Relaxed crystal structures

AuGa2 (Fm-3m), relaxed in PBE:
{"group": "Fm-3m", "cell": {"a": 6.21}, "sites": [["Au", "4a", 0, 0, 0], ["Ga", "8c", 0.25, 0.25, 0.25]]}

SnO2 (Fm-3m), relaxed in PBE:
{"group": "Fm-3m", "cell": {"a": 5.142}, "sites": [["Sn", "4a", 0, 0, 0], ["O", "8c", 0.25, 0.25, 0.25]]}
